Relaxed crystal structures

Pb2ZrTiO6 (Cm), relaxed in r2SCAN+rVV10:
{"group": "Cm", "cell": {"a": 5.913, "b": 5.781, "c": 7.972, "beta": 90.4}, "sites": [["Pb", "2a", 0.075, 0, 0.975], ["Pb", "2a", 0.074, 0, 0.4537], ["Ti", "2a", 0.5461, 0, 0.2271], ["Zr", "2a", 0.523, 0, 0.7266], ["O", "2a", 0.4792, 0, -0.0056], ["O", "2a", 0.4773, 0, 0.4681], ["O", "4b", 0.2361, 0.2498, 0.2344], ["O", "4b", 0.243, 0.2359, 0.7399]]}
